Relaxed structures: Ir(001) on HfO2(110) (polar orthorhombic hafnia structure)

The metal film is strained to fit the substrate, and the learned potential PET-MAD placed it. DFT then relaxed the substrate's upper half and the film's two nearest planes, with the rest of the film rigid.

The strained film alone (40 Ir atoms), relaxed in r2SCAN+rVV10:
40
Lattice="0 5.0449 0 -14.4965 0 0 0 0 28.3904" pbc="T T F"
Ir -13.611 0.723 16.759
Ir -11.085 0.976 16.851
Ir -1.675 1.303 16.912
Ir -0.869 3.814 16.936
Ir -3.53 3.301 16.964
Ir -7.419 3.488 16.999
Ir -6.864 1.001 17.111
Ir -12.713 3.284 17.125
Ir -10.006 3.435 17.132
Ir -4.202 0.764 17.152
Ir -14.486 2.154 18.838
Ir -5.758 4.676 18.945
Ir -2.448 4.687 18.904
Ir -8.527 2.179 18.979
Ir -5.388 2.172 18.968
Ir -14.081 4.683 19.035
Ir -11.354 4.699 19.031
Ir -8.446 4.719 18.987
Ir -11.24 2.18 19.063
Ir -2.722 2.166 19.107
Ir -12.78 0.914 20.899
Ir -9.881 0.914 20.899
Ir -6.982 0.914 20.899
Ir -4.082 0.914 20.899
Ir -1.183 0.914 20.899
Ir -12.78 3.436 20.899
Ir -9.881 3.436 20.899
Ir -6.982 3.436 20.899
Ir -4.082 3.436 20.899
Ir -1.183 3.436 20.899
Ir -14.23 2.175 22.816
Ir -11.331 2.175 22.816
Ir -8.431 2.175 22.816
Ir -5.532 2.175 22.816
Ir -2.633 2.175 22.816
Ir -14.23 4.697 22.816
Ir -11.331 4.697 22.816
Ir -8.431 4.697 22.816
Ir -5.532 4.697 22.816
Ir -2.633 4.697 22.816

The substrate's slab alone (24 Hf and 48 O atoms), relaxed in r2SCAN+rVV10:
72
Lattice="0 5.0449 0 -14.4965 0 0 0 0 28.3904" pbc="T T F"
O -9.702 1.201 5.5
O -2.454 1.201 5.5
O -14.096 3.395 5.515
O -6.848 3.395 5.515
O -9.609 3.814 5.671
O -2.361 3.814 5.671
Hf -11.287 0.007 5.947
Hf -4.039 0.007 5.947
O -13.192 0.827 6.04
O -5.944 0.827 6.04
Hf -7.954 4.971 5.973
Hf -0.706 4.971 5.973
O -11.689 3.233 6.796
O -4.441 3.233 6.796
Hf -13.534 2.542 7.247
Hf -9.733 2.509 7.228
Hf -6.286 2.542 7.247
Hf -2.484 2.509 7.228
O -8.044 1.267 7.596
O -0.796 1.267 7.596
O -10.879 0.718 7.706
O -3.631 0.718 7.706
O -8.005 3.81 7.702
O -0.757 3.81 7.702
O -13.146 1.255 9.059
O -5.897 1.255 9.059
O -10.331 3.217 9.101
O -3.083 3.217 9.101
O -13.059 3.787 9.154
O -5.811 3.787 9.154
Hf -7.611 0.016 9.394
Hf -0.362 0.016 9.394
Hf -11.4 5.023 9.566
Hf -4.152 5.023 9.566
O -9.432 0.693 9.977
O -2.184 0.693 9.977
O -7.925 3.215 10.413
O -0.677 3.215 10.413
Hf -13.213 2.501 10.815
Hf -5.964 2.501 10.815
Hf -9.755 2.54 10.987
Hf -2.507 2.54 10.987
O -11.555 1.265 11.227
O -4.307 1.265 11.227
O -14.283 0.695 11.28
O -7.035 0.695 11.28
O -11.469 3.778 11.321
O -4.221 3.778 11.321
O -9.361 1.29 12.678
O -2.113 1.29 12.678
O -13.732 3.242 12.676
O -6.484 3.242 12.676
O -9.322 3.791 12.784
O -2.074 3.791 12.784
Hf -11.079 0.022 13.134
Hf -3.831 0.022 13.134
Hf -7.632 5.033 13.153
Hf -0.384 5.033 13.153
O -12.924 0.713 13.584
O -5.676 0.713 13.584
O -11.421 3.352 14.342
O -4.173 3.352 14.342
Hf -13.326 2.53 14.434
Hf -9.412 2.451 14.407
Hf -6.078 2.53 14.434
Hf -2.164 2.451 14.407
O -7.756 1.293 14.709
O -0.508 1.293 14.709
O -10.518 0.875 14.865
O -3.27 0.875 14.865
O -7.664 3.726 14.882
O -0.415 3.726 14.882

The strained film alone (40 Ir atoms), relaxed in r2SCAN+rVV10:
40
Lattice="0 5.0449 0 -14.4965 0 0 0 0 28.3904" pbc="T T F"
Ir -12.887 2.211 16.944
Ir -9.988 2.211 16.944
Ir -7.088 2.211 16.944
Ir -4.189 2.211 16.944
Ir -1.29 2.211 16.944
Ir -12.887 4.734 16.944
Ir -9.988 4.734 16.944
Ir -7.088 4.734 16.944
Ir -4.189 4.734 16.944
Ir -1.29 4.734 16.944
Ir -14.336 0.95 18.771
Ir -11.437 0.95 18.771
Ir -8.537 0.95 18.771
Ir -5.638 0.95 18.771
Ir -2.739 0.95 18.771
Ir -14.336 3.472 18.771
Ir -11.437 3.472 18.771
Ir -8.537 3.472 18.771
Ir -5.638 3.472 18.771
Ir -2.739 3.472 18.771
Ir -12.886 2.212 20.696
Ir -9.987 2.212 20.696
Ir -7.088 2.212 20.696
Ir -4.188 2.212 20.696
Ir -1.289 2.212 20.696
Ir -12.886 4.734 20.696
Ir -9.987 4.734 20.696
Ir -7.088 4.734 20.696
Ir -4.188 4.734 20.696
Ir -1.289 4.734 20.696
Ir -14.336 0.951 22.614
Ir -11.437 0.951 22.614
Ir -8.537 0.951 22.614
Ir -5.638 0.951 22.614
Ir -2.739 0.951 22.614
Ir -14.336 3.473 22.614
Ir -11.437 3.473 22.614
Ir -8.537 3.473 22.614
Ir -5.638 3.473 22.614
Ir -2.739 3.473 22.614
